Relaxed structures from a DFT study of an adlayer of CO on N/Ti-terminated TiN(100)

They can include metastable forms and reference structures, such as a clean host or a free molecule. Learned potentials proposed many of the starting structures, and made any amorphous part.

A slab (C13N48O13Ti48), relaxed in rev-vdW-DF2 with the first 48 atoms held:
122
Lattice="10.7848 0 0 -4.148 9.9552 0 0 0 22.5" pbc="T T F"
N 0.01 0 6
Ti 2.084 0.415 6
N 4.158 0.83 6
Ti 6.232 1.244 6
N 8.306 1.659 6
Ti -0.405 2.074 6
N 1.669 2.489 6
Ti 3.743 2.904 6
N 5.817 3.318 6
Ti 7.891 3.733 6
N -0.82 4.148 6
Ti 1.254 4.563 6
N 3.328 4.978 6
Ti 5.402 5.392 6
N 7.476 5.807 6
Ti -1.234 6.222 6
N 0.84 6.637 6
Ti 2.914 7.052 6
N 4.988 7.466 6
Ti 7.062 7.881 6
N -1.649 8.296 6
Ti 0.425 8.711 6
N 2.499 9.126 6
Ti 4.573 9.54 6
Ti 0.01 0 8.115
N 2.084 0.415 8.115
Ti 4.158 0.83 8.115
N 6.232 1.244 8.115
Ti 8.306 1.659 8.115
N -0.405 2.074 8.115
Ti 1.669 2.489 8.115
N 3.743 2.904 8.115
Ti 5.817 3.318 8.115
N 7.891 3.733 8.115
Ti -0.82 4.148 8.115
N 1.254 4.563 8.115
Ti 3.328 4.978 8.115
N 5.402 5.392 8.115
Ti 7.476 5.807 8.115
N -1.234 6.222 8.115
Ti 0.84 6.637 8.115
N 2.914 7.052 8.115
Ti 4.988 7.466 8.115
N 7.062 7.881 8.115
Ti -1.649 8.296 8.115
N 0.425 8.711 8.115
Ti 2.499 9.126 8.115
N 4.573 9.54 8.115
N 0.012 0 10.228
Ti 2.082 0.417 10.236
N 4.156 0.827 10.225
Ti 6.233 1.243 10.248
N 8.306 1.664 10.229
Ti -0.406 2.081 10.242
N 1.667 2.487 10.225
N 5.819 3.317 10.244
N -0.824 4.147 10.225
Ti 1.254 4.563 10.25
N 3.332 4.979 10.24
Ti -1.23 6.221 10.229
N 0.841 6.639 10.229
N 4.987 7.47 10.237
N -1.649 8.298 10.229
Ti 0.423 8.71 10.248
N 2.498 9.123 10.228
Ti 4.576 9.535 10.249
Ti 3.748 2.902 10.264
Ti 7.877 3.754 10.28
Ti 5.416 5.4 10.261
N 7.476 5.808 10.266
Ti 2.924 7.052 10.268
Ti 7.061 7.862 10.272
Ti 0.036 0.037 12.338
N 2.083 0.413 12.307
Ti 4.127 0.789 12.341
N 6.226 1.219 12.336
Ti 8.332 1.649 12.343
N -0.393 2.082 12.314
Ti 1.681 2.472 12.34
N 3.746 2.906 12.335
Ti 5.829 3.163 12.345
N 7.884 3.717 12.341
Ti -0.785 4.138 12.337
N 1.242 4.569 12.346
Ti 3.195 4.961 12.322
N -1.21 6.223 12.272
Ti 0.825 6.667 12.334
N 2.913 7.048 12.344
N 7.054 7.898 12.331
Ti -1.665 8.296 12.347
N 0.411 8.701 12.323
Ti 2.474 9.135 12.347
N 4.57 9.569 12.325
N 5.337 5.373 12.424
Ti 4.977 7.604 12.356
Ti 7.57 5.812 12.516
C 5.858 5.499 13.699
C 0.081 0.361 14.489
C 4.078 0.47 14.486
C 8.302 1.698 14.516
C 2.031 2.512 14.484
C -0.553 3.989 14.5
C 3.114 5.201 14.543
C 0.548 6.801 14.506
C 5.126 7.875 14.52
C -2.031 8.272 14.49
C 2.519 9.075 14.517
C 5.694 2.894 14.556
C 7.974 5.641 14.562
O 5.285 5.308 14.787
O 4.041 0.231 15.604
O 0.126 0.608 15.605
O 2.298 2.55 15.596
O -0.353 3.883 15.621
O 2.767 5.397 15.618
O 0.336 6.919 15.622
O 5.267 8.039 15.642
O -2.281 8.3 15.608
O 8.291 1.724 15.66
O 5.612 2.658 15.668
O 7.961 5.47 15.7
O 2.539 9.042 15.662

A slab (C13N48O13Ti48), relaxed in rev-vdW-DF2 with the first 48 atoms held:
122
Lattice="10.7848 0 0 -4.148 9.9552 0 0 0 22.5" pbc="T T F"
N 0.01 0 6
Ti 2.084 0.415 6
N 4.158 0.83 6
Ti 6.232 1.244 6
N 8.306 1.659 6
Ti -0.405 2.074 6
N 1.669 2.489 6
Ti 3.743 2.904 6
N 5.817 3.318 6
Ti 7.891 3.733 6
N -0.82 4.148 6
Ti 1.254 4.563 6
N 3.328 4.978 6
Ti 5.402 5.392 6
N 7.476 5.807 6
Ti -1.234 6.222 6
N 0.84 6.637 6
Ti 2.914 7.052 6
N 4.988 7.466 6
Ti 7.062 7.881 6
N -1.649 8.296 6
Ti 0.425 8.711 6
N 2.499 9.126 6
Ti 4.573 9.54 6
Ti 0.01 0 8.115
N 2.084 0.415 8.115
Ti 4.158 0.83 8.115
N 6.232 1.244 8.115
Ti 8.306 1.659 8.115
N -0.405 2.074 8.115
Ti 1.669 2.489 8.115
N 3.743 2.904 8.115
Ti 5.817 3.318 8.115
N 7.891 3.733 8.115
Ti -0.82 4.148 8.115
N 1.254 4.563 8.115
Ti 3.328 4.978 8.115
N 5.402 5.392 8.115
Ti 7.476 5.807 8.115
N -1.234 6.222 8.115
Ti 0.84 6.637 8.115
N 2.914 7.052 8.115
Ti 4.988 7.466 8.115
N 7.062 7.881 8.115
Ti -1.649 8.296 8.115
N 0.425 8.711 8.115
Ti 2.499 9.126 8.115
N 4.573 9.54 8.115
N 0.012 0 10.228
Ti 2.081 0.417 10.236
N 4.156 0.827 10.225
Ti 6.233 1.242 10.247
N 8.306 1.664 10.229
Ti -0.406 2.082 10.242
N 1.667 2.487 10.225
N 5.818 3.316 10.244
N -0.824 4.147 10.225
Ti 1.254 4.563 10.25
N 3.332 4.979 10.24
Ti -1.23 6.221 10.23
N 0.841 6.639 10.229
N 4.987 7.47 10.237
N -1.649 8.298 10.228
Ti 0.423 8.71 10.248
N 2.498 9.123 10.228
Ti 4.576 9.535 10.249
Ti 3.747 2.902 10.264
Ti 7.878 3.754 10.28
Ti 5.415 5.401 10.261
N 7.476 5.808 10.266
Ti 2.924 7.052 10.269
Ti 7.06 7.862 10.272
Ti 0.034 0.037 12.338
N 2.083 0.412 12.307
Ti 4.126 0.788 12.34
N 6.225 1.22 12.336
Ti 8.333 1.651 12.342
N -0.393 2.082 12.314
Ti 1.68 2.471 12.34
N 3.745 2.905 12.334
Ti 5.827 3.162 12.344
N 7.883 3.719 12.341
Ti -0.784 4.141 12.337
N 1.242 4.569 12.345
Ti 3.194 4.961 12.322
N -1.21 6.224 12.272
Ti 0.826 6.669 12.334
N 2.914 7.048 12.345
N 7.054 7.898 12.33
Ti -1.666 8.296 12.347
N 0.412 8.701 12.323
Ti 2.476 9.137 12.347
N 4.569 9.571 12.325
N 5.338 5.371 12.424
Ti 4.978 7.602 12.359
Ti 7.569 5.814 12.516
C 5.857 5.501 13.699
C 0.071 0.359 14.49
C 4.074 0.461 14.484
C 8.31 1.738 14.515
C 2.029 2.505 14.484
C -0.533 4.015 14.499
C 3.11 5.196 14.543
C 0.563 6.827 14.506
C 5.127 7.867 14.52
C -2.037 8.268 14.489
C 2.535 9.108 14.518
C 5.684 2.889 14.558
C 7.974 5.637 14.562
O 5.287 5.291 14.786
O 4.035 0.217 15.602
O 0.109 0.606 15.606
O 2.296 2.538 15.597
O -0.318 3.929 15.62
O 2.765 5.391 15.619
O 0.363 6.965 15.622
O 5.268 8.022 15.643
O -2.291 8.296 15.607
O 8.306 1.799 15.658
O 5.598 2.643 15.668
O 7.962 5.464 15.7
O 2.568 9.103 15.662

A slab (C13N48O13Ti48), relaxed in rev-vdW-DF2 with the first 48 atoms held:
122
Lattice="10.7848 0 0 -4.148 9.9552 0 0 0 22.5" pbc="T T F"
N 0.01 0 6
Ti 2.084 0.415 6
N 4.158 0.83 6
Ti 6.232 1.244 6
N 8.306 1.659 6
Ti -0.405 2.074 6
N 1.669 2.489 6
Ti 3.743 2.904 6
N 5.817 3.318 6
Ti 7.891 3.733 6
N -0.82 4.148 6
Ti 1.254 4.563 6
N 3.328 4.978 6
Ti 5.402 5.392 6
N 7.476 5.807 6
Ti -1.234 6.222 6
N 0.84 6.637 6
Ti 2.914 7.052 6
N 4.988 7.466 6
Ti 7.062 7.881 6
N -1.649 8.296 6
Ti 0.425 8.711 6
N 2.499 9.126 6
Ti 4.573 9.54 6
Ti 0.01 0 8.115
N 2.084 0.415 8.115
Ti 4.158 0.83 8.115
N 6.232 1.244 8.115
Ti 8.306 1.659 8.115
N -0.405 2.074 8.115
Ti 1.669 2.489 8.115
N 3.743 2.904 8.115
Ti 5.817 3.318 8.115
N 7.891 3.733 8.115
Ti -0.82 4.148 8.115
N 1.254 4.563 8.115
Ti 3.328 4.978 8.115
N 5.402 5.392 8.115
Ti 7.476 5.807 8.115
N -1.234 6.222 8.115
Ti 0.84 6.637 8.115
N 2.914 7.052 8.115
Ti 4.988 7.466 8.115
N 7.062 7.881 8.115
Ti -1.649 8.296 8.115
N 0.425 8.711 8.115
Ti 2.499 9.126 8.115
N 4.573 9.54 8.115
N 0.005 -0.001 10.232
N 4.16 0.83 10.232
N 8.304 1.658 10.236
N 1.67 2.49 10.23
N 5.816 3.315 10.237
N -0.82 4.147 10.228
N 3.328 4.983 10.238
N 7.475 5.806 10.23
N 0.838 6.637 10.234
N 4.987 7.466 10.235
N -1.642 8.297 10.238
N 2.499 9.125 10.246
Ti 2.09 0.414 10.258
Ti 6.235 1.216 10.258
Ti -0.405 2.067 10.256
Ti 3.75 2.903 10.268
Ti 7.884 3.727 10.264
Ti 1.258 4.565 10.261
Ti 5.398 5.399 10.271
Ti -1.239 6.225 10.258
Ti 2.908 7.077 10.259
Ti 7.06 7.886 10.259
Ti 0.451 8.716 10.267
Ti 4.547 9.533 10.266
Ti 0.05 0.005 12.337
N 2.086 0.422 12.32
N 6.232 1.24 12.311
N -0.409 2.067 12.309
Ti 1.657 2.51 12.339
N 3.747 2.913 12.341
Ti 5.829 3.335 12.345
N 7.882 3.721 12.328
Ti -0.847 4.134 12.338
N 1.25 4.563 12.32
Ti 3.339 4.964 12.35
N 5.404 5.401 12.348
Ti 7.476 5.823 12.344
N -1.237 6.22 12.314
N 2.911 7.053 12.312
N 7.073 7.889 12.322
Ti -1.638 8.289 12.348
N 0.439 8.713 12.322
N 4.559 9.531 12.329
Ti 4.153 0.834 12.358
Ti 8.3 1.611 12.364
Ti 0.84 6.631 12.356
Ti 4.973 7.491 12.364
Ti 2.475 9.12 12.897
C 0.413 0.006 14.488
C 3.829 1.093 14.474
C 8.593 1.344 14.49
C 1.448 2.776 14.49
C 6.047 3.369 14.523
C -1.196 4.025 14.475
C 3.504 4.957 14.528
C 7.539 6.027 14.504
C 0.691 6.227 14.471
C 5.165 7.693 14.508
C -1.268 8.311 14.497
C 6.323 0.141 14.709
C 2.596 8.118 14.716
O 0.712 0.016 15.591
O 8.865 1.2 15.596
O 3.609 1.307 15.577
O 1.303 2.975 15.607
O 6.229 3.461 15.646
O -1.453 3.95 15.587
O 0.601 5.929 15.572
O 7.613 6.184 15.634
O 5.35 7.822 15.633
O -1.001 8.339 15.609
O 3.654 4.912 15.66
O 6.209 0.6 15.774
O 2.662 7.658 15.783

A slab (C13N48O13Ti48), relaxed in rev-vdW-DF2 with the first 48 atoms held:
122
Lattice="10.7848 0 0 -4.148 9.9552 0 0 0 22.5" pbc="T T F"
N 0.01 0 6
Ti 2.084 0.415 6
N 4.158 0.83 6
Ti 6.232 1.244 6
N 8.306 1.659 6
Ti -0.405 2.074 6
N 1.669 2.489 6
Ti 3.743 2.904 6
N 5.817 3.318 6
Ti 7.891 3.733 6
N -0.82 4.148 6
Ti 1.254 4.563 6
N 3.328 4.978 6
Ti 5.402 5.392 6
N 7.476 5.807 6
Ti -1.234 6.222 6
N 0.84 6.637 6
Ti 2.914 7.052 6
N 4.988 7.466 6
Ti 7.062 7.881 6
N -1.649 8.296 6
Ti 0.425 8.711 6
N 2.499 9.126 6
Ti 4.573 9.54 6
Ti 0.01 0 8.115
N 2.084 0.415 8.115
Ti 4.158 0.83 8.115
N 6.232 1.244 8.115
Ti 8.306 1.659 8.115
N -0.405 2.074 8.115
Ti 1.669 2.489 8.115
N 3.743 2.904 8.115
Ti 5.817 3.318 8.115
N 7.891 3.733 8.115
Ti -0.82 4.148 8.115
N 1.254 4.563 8.115
Ti 3.328 4.978 8.115
N 5.402 5.392 8.115
Ti 7.476 5.807 8.115
N -1.234 6.222 8.115
Ti 0.84 6.637 8.115
N 2.914 7.052 8.115
Ti 4.988 7.466 8.115
N 7.062 7.881 8.115
Ti -1.649 8.296 8.115
N 0.425 8.711 8.115
Ti 2.499 9.126 8.115
N 4.573 9.54 8.115
N 4.159 0.83 10.235
N 8.307 1.659 10.234
N 1.671 2.49 10.23
N 5.818 3.313 10.238
N -0.819 4.149 10.228
N 3.33 4.981 10.237
N 7.475 5.806 10.23
N 0.841 6.638 10.236
N 4.986 7.466 10.232
N -1.644 8.297 10.232
N 2.499 9.126 10.246
N -4.145 9.954 10.239
Ti 2.086 0.41 10.259
Ti 6.237 1.218 10.259
Ti -0.4 2.071 10.257
Ti 3.748 2.897 10.271
Ti 7.888 3.731 10.26
Ti 1.261 4.569 10.264
Ti 5.396 5.392 10.268
Ti -1.234 6.229 10.256
Ti 2.911 7.079 10.258
Ti 7.056 7.882 10.258
Ti 0.451 8.718 10.266
Ti 4.547 9.535 10.267
Ti -0.002 0.007 12.347
N 2.072 0.406 12.322
N 6.235 1.242 12.312
N -0.402 2.076 12.314
Ti 1.669 2.473 12.344
N 3.741 2.895 12.348
Ti 5.807 3.332 12.35
N 7.896 3.733 12.32
Ti -0.792 4.161 12.338
N 1.264 4.574 12.328
Ti 3.317 4.96 12.345
N 5.399 5.383 12.341
Ti 7.489 5.785 12.339
N -1.23 6.229 12.309
N 2.914 7.055 12.311
N 7.059 7.874 12.32
Ti -1.69 8.29 12.337
N 0.439 8.72 12.329
N 4.559 9.538 12.322
Ti 4.172 0.805 12.364
Ti 8.306 1.665 12.356
Ti 0.846 6.685 12.364
Ti 4.993 7.462 12.358
Ti 2.523 9.131 12.897
C 3.982 0.602 14.509
C 8.455 2.068 14.471
C 1.606 2.268 14.504
C 5.642 3.338 14.528
C -0.443 4.27 14.475
C 3.099 4.926 14.523
C 7.698 5.519 14.49
C 0.552 6.951 14.49
C 5.316 7.2 14.473
C -2.052 8.289 14.488
C 6.265 9.938 14.497
C 6.551 0.177 14.716
C 2.822 8.154 14.709
O 3.797 0.473 15.633
O 1.532 2.108 15.634
O 8.546 2.366 15.573
O -0.185 4.344 15.587
O 2.917 4.833 15.646
O 7.844 5.32 15.607
O 5.535 6.984 15.576
O 0.28 7.093 15.596
O -2.351 8.279 15.591
O 5.995 9.909 15.609
O 5.493 3.383 15.66
O 6.485 0.637 15.784
O 2.937 7.695 15.773

A slab (C14N48O14Ti48), relaxed in rev-vdW-DF2 with the first 48 atoms held:
124
Lattice="10.7848 0 0 -4.148 9.9552 0 0 0 22.5" pbc="T T F"
N 0.01 0 6
Ti 2.084 0.415 6
N 4.158 0.83 6
Ti 6.232 1.244 6
N 8.306 1.659 6
Ti -0.405 2.074 6
N 1.669 2.489 6
Ti 3.743 2.904 6
N 5.817 3.318 6
Ti 7.891 3.733 6
N -0.82 4.148 6
Ti 1.254 4.563 6
N 3.328 4.978 6
Ti 5.402 5.392 6
N 7.476 5.807 6
Ti -1.234 6.222 6
N 0.84 6.637 6
Ti 2.914 7.052 6
N 4.988 7.466 6
Ti 7.062 7.881 6
N -1.649 8.296 6
Ti 0.425 8.711 6
N 2.499 9.126 6
Ti 4.573 9.54 6
Ti 0.01 0 8.115
N 2.084 0.415 8.115
Ti 4.158 0.83 8.115
N 6.232 1.244 8.115
Ti 8.306 1.659 8.115
N -0.405 2.074 8.115
Ti 1.669 2.489 8.115
N 3.743 2.904 8.115
Ti 5.817 3.318 8.115
N 7.891 3.733 8.115
Ti -0.82 4.148 8.115
N 1.254 4.563 8.115
Ti 3.328 4.978 8.115
N 5.402 5.392 8.115
Ti 7.476 5.807 8.115
N -1.234 6.222 8.115
Ti 0.84 6.637 8.115
N 2.914 7.052 8.115
Ti 4.988 7.466 8.115
N 7.062 7.881 8.115
Ti -1.649 8.296 8.115
N 0.425 8.711 8.115
Ti 2.499 9.126 8.115
N 4.573 9.54 8.115
N 0.014 0.005 10.217
Ti 2.088 0.409 10.229
N 4.158 0.82 10.221
Ti 6.236 1.234 10.238
N 8.308 1.666 10.225
Ti -0.407 2.08 10.228
N 1.662 2.478 10.215
Ti 3.74 2.895 10.247
N 5.814 3.325 10.234
N -0.829 4.147 10.219
Ti 1.253 4.558 10.245
N 7.471 5.809 10.232
Ti -1.244 6.221 10.248
N 0.848 6.637 10.235
Ti 7.054 7.876 10.243
N -1.645 8.296 10.227
N 2.502 9.121 10.23
Ti 4.57 9.537 10.242
Ti 7.881 3.748 10.258
N 3.325 4.972 10.253
Ti 5.394 5.427 10.259
Ti 2.95 7.059 10.268
N 4.989 7.471 10.283
Ti 0.442 8.705 10.259
Ti 0.016 0.047 12.318
N 2.081 0.398 12.3
Ti 4.133 0.793 12.33
N 6.225 1.257 12.323
Ti 8.334 1.71 12.334
N -0.404 2.078 12.303
Ti 1.651 2.418 12.327
N 3.737 2.859 12.339
Ti 5.83 3.182 12.313
N 7.864 3.751 12.33
Ti -0.793 4.116 12.332
N 1.234 4.539 12.333
Ti 3.183 4.778 12.325
N -1.221 6.224 12.344
Ti 0.709 6.629 12.317
N 7.096 7.904 12.291
Ti -1.658 8.331 12.336
N 0.447 8.688 12.335
N 4.584 9.594 12.29
N 5.365 5.341 12.448
Ti 7.61 5.827 12.356
Ti 2.51 9.261 12.357
N 2.886 6.998 12.453
Ti 5.089 7.606 12.628
C 5.386 5.833 13.737
C 3.338 7.259 13.742
C 4.243 0.347 14.47
C 10.542 0.357 14.47
C 1.881 2.072 14.46
C 8.243 2.153 14.466
C 5.551 3.053 14.533
C -0.437 4.018 14.472
C 7.92 5.712 14.518
C 0.555 6.767 14.545
C -2.043 8.43 14.485
C 2.791 9.583 14.489
C 2.949 4.649 14.633
C 5.416 7.895 14.642
O 5.348 5.221 14.811
O 2.784 7.001 14.819
O 4.302 0.002 15.559
O 10.356 0.618 15.568
O 2.057 1.804 15.558
O 8.168 2.493 15.555
O 5.341 2.68 15.596
O -0.159 3.937 15.579
O 8.103 5.63 15.642
O 0.195 6.86 15.627
O -2.321 8.529 15.588
O 3.013 9.727 15.601
O 2.748 4.444 15.735
O 5.465 7.831 15.79

A slab (C14N48O14Ti48), relaxed in rev-vdW-DF2 with the first 48 atoms held:
124
Lattice="10.7848 0 0 -4.148 9.9552 0 0 0 22.5" pbc="T T F"
N 0.01 0 6
Ti 2.084 0.415 6
N 4.158 0.83 6
Ti 6.232 1.244 6
N 8.306 1.659 6
Ti -0.405 2.074 6
N 1.669 2.489 6
Ti 3.743 2.904 6
N 5.817 3.318 6
Ti 7.891 3.733 6
N -0.82 4.148 6
Ti 1.254 4.563 6
N 3.328 4.978 6
Ti 5.402 5.392 6
N 7.476 5.807 6
Ti -1.234 6.222 6
N 0.84 6.637 6
Ti 2.914 7.052 6
N 4.988 7.466 6
Ti 7.062 7.881 6
N -1.649 8.296 6
Ti 0.425 8.711 6
N 2.499 9.126 6
Ti 4.573 9.54 6
Ti 0.01 0 8.115
N 2.084 0.415 8.115
Ti 4.158 0.83 8.115
N 6.232 1.244 8.115
Ti 8.306 1.659 8.115
N -0.405 2.074 8.115
Ti 1.669 2.489 8.115
N 3.743 2.904 8.115
Ti 5.817 3.318 8.115
N 7.891 3.733 8.115
Ti -0.82 4.148 8.115
N 1.254 4.563 8.115
Ti 3.328 4.978 8.115
N 5.402 5.392 8.115
Ti 7.476 5.807 8.115
N -1.234 6.222 8.115
Ti 0.84 6.637 8.115
N 2.914 7.052 8.115
Ti 4.988 7.466 8.115
N 7.062 7.881 8.115
Ti -1.649 8.296 8.115
N 0.425 8.711 8.115
Ti 2.499 9.126 8.115
N 4.573 9.54 8.115
N 0.013 0.005 10.217
Ti 2.09 0.415 10.228
N 4.161 0.821 10.219
Ti 6.234 1.234 10.249
N 8.304 1.662 10.227
Ti -0.412 2.075 10.229
N 1.661 2.478 10.215
Ti 3.739 2.9 10.246
N 5.814 3.326 10.235
N -0.828 4.144 10.222
Ti 1.248 4.556 10.247
N 7.471 5.808 10.231
Ti -1.246 6.221 10.238
N 0.847 6.636 10.235
Ti 7.06 7.876 10.241
N -1.644 8.3 10.225
N 2.502 9.121 10.233
Ti 4.57 9.531 10.243
Ti 7.879 3.747 10.259
N 3.324 4.972 10.252
Ti 5.396 5.428 10.268
Ti 2.948 7.058 10.26
N 4.992 7.47 10.284
Ti 0.442 8.707 10.258
Ti 0.051 0.024 12.317
N 2.087 0.416 12.303
Ti 4.117 0.841 12.332
N 6.228 1.257 12.345
Ti 8.341 1.664 12.337
N -0.42 2.064 12.3
Ti 1.61 2.445 12.327
N 3.728 2.874 12.333
Ti 5.859 3.194 12.316
N 7.861 3.745 12.335
Ti -0.845 4.111 12.33
N 1.216 4.54 12.339
Ti 3.202 4.766 12.324
N -1.22 6.22 12.323
Ti 0.709 6.595 12.313
N 7.107 7.913 12.291
Ti -1.613 8.339 12.335
N 0.451 8.692 12.331
N 4.58 9.581 12.291
Ti 7.596 5.87 12.358
N 2.881 6.996 12.448
Ti 2.465 9.255 12.358
N 5.363 5.346 12.451
Ti 5.078 7.614 12.627
C 5.433 5.865 13.74
C 3.329 7.203 13.737
C 3.881 1.117 14.474
C 8.574 1.344 14.486
C 1.198 2.533 14.46
C 6.035 3.098 14.545
C -1.31 4.04 14.468
C 0.699 6.281 14.533
C 7.779 6.253 14.49
C -1.176 8.416 14.467
C 2.235 9.488 14.52
C -3.711 9.867 14.47
C 3.181 4.496 14.631
C 5.218 8.032 14.64
O 5.405 5.256 14.817
O 2.782 6.929 14.811
O 8.766 1.126 15.591
O 3.694 1.333 15.581
O 0.878 2.599 15.556
O 6.248 2.798 15.628
O 9.125 3.96 15.555
O 0.437 5.938 15.594
O 7.822 6.509 15.603
O -0.839 8.47 15.559
O 2.085 9.616 15.645
O -3.401 9.8 15.569
O 3.071 4.223 15.731
O 5.137 8.057 15.787

A slab (C14N48O14Ti48), relaxed in rev-vdW-DF2 with the first 48 atoms held:
124
Lattice="10.7848 0 0 -4.148 9.9552 0 0 0 22.5" pbc="T T F"
N 0.01 0 6
Ti 2.084 0.415 6
N 4.158 0.83 6
Ti 6.232 1.244 6
N 8.306 1.659 6
Ti -0.405 2.074 6
N 1.669 2.489 6
Ti 3.743 2.904 6
N 5.817 3.318 6
Ti 7.891 3.733 6
N -0.82 4.148 6
Ti 1.254 4.563 6
N 3.328 4.978 6
Ti 5.402 5.392 6
N 7.476 5.807 6
Ti -1.234 6.222 6
N 0.84 6.637 6
Ti 2.914 7.052 6
N 4.988 7.466 6
Ti 7.062 7.881 6
N -1.649 8.296 6
Ti 0.425 8.711 6
N 2.499 9.126 6
Ti 4.573 9.54 6
Ti 0.01 0 8.115
N 2.084 0.415 8.115
Ti 4.158 0.83 8.115
N 6.232 1.244 8.115
Ti 8.306 1.659 8.115
N -0.405 2.074 8.115
Ti 1.669 2.489 8.115
N 3.743 2.904 8.115
Ti 5.817 3.318 8.115
N 7.891 3.733 8.115
Ti -0.82 4.148 8.115
N 1.254 4.563 8.115
Ti 3.328 4.978 8.115
N 5.402 5.392 8.115
Ti 7.476 5.807 8.115
N -1.234 6.222 8.115
Ti 0.84 6.637 8.115
N 2.914 7.052 8.115
Ti 4.988 7.466 8.115
N 7.062 7.881 8.115
Ti -1.649 8.296 8.115
N 0.425 8.711 8.115
Ti 2.499 9.126 8.115
N 4.573 9.54 8.115
N 0.014 0.004 10.217
Ti 2.087 0.408 10.229
N 4.158 0.819 10.222
Ti 6.236 1.233 10.238
N 8.308 1.665 10.225
Ti -0.407 2.079 10.228
N 1.662 2.477 10.215
Ti 3.739 2.895 10.246
N 5.813 3.325 10.234
N -0.829 4.146 10.219
Ti 1.252 4.557 10.246
N 7.471 5.808 10.232
Ti -1.245 6.22 10.248
N 0.848 6.636 10.235
Ti 7.054 7.874 10.243
N -1.646 8.295 10.227
N 2.502 9.12 10.23
Ti 4.569 9.536 10.241
Ti 7.881 3.748 10.258
N 3.325 4.971 10.252
Ti 5.395 5.427 10.26
Ti 2.949 7.059 10.266
N 4.989 7.471 10.284
Ti 0.442 8.704 10.258
Ti 0.015 0.046 12.317
N 2.081 0.397 12.3
Ti 4.133 0.791 12.329
N 6.224 1.256 12.322
Ti 8.332 1.709 12.334
N -0.405 2.076 12.302
Ti 1.651 2.417 12.327
N 3.736 2.858 12.338
Ti 5.828 3.181 12.313
N 7.863 3.749 12.331
Ti -0.793 4.114 12.332
N 1.233 4.537 12.333
Ti 3.182 4.778 12.324
N -1.221 6.222 12.344
Ti 0.709 6.627 12.316
N 7.096 7.903 12.291
Ti -1.659 8.329 12.336
N 0.447 8.687 12.335
N 4.584 9.594 12.291
N 5.363 5.34 12.449
Ti 7.609 5.825 12.358
Ti 2.511 9.26 12.357
N 2.886 6.997 12.453
Ti 5.088 7.604 12.629
C 5.382 5.832 13.739
C 3.336 7.259 13.743
C 4.246 0.326 14.467
C 10.546 0.36 14.469
C 1.894 2.065 14.459
C 8.232 2.148 14.465
C 5.536 3.048 14.531
C -0.442 4 14.473
C 7.916 5.697 14.519
C 0.551 6.752 14.544
C -2.047 8.416 14.485
C 2.795 9.579 14.489
C 2.939 4.651 14.628
C 5.417 7.895 14.642
O 5.343 5.22 14.813
O 2.782 7.001 14.819
O 10.362 0.624 15.567
O 2.078 1.791 15.555
O 8.148 2.486 15.555
O 5.314 2.672 15.59
O -0.168 3.908 15.58
O 8.095 5.604 15.643
O 0.191 6.83 15.628
O -2.327 8.506 15.589
O 3.018 9.719 15.601
O 0.159 9.921 15.551
O 2.73 4.445 15.728
O 5.469 7.831 15.789
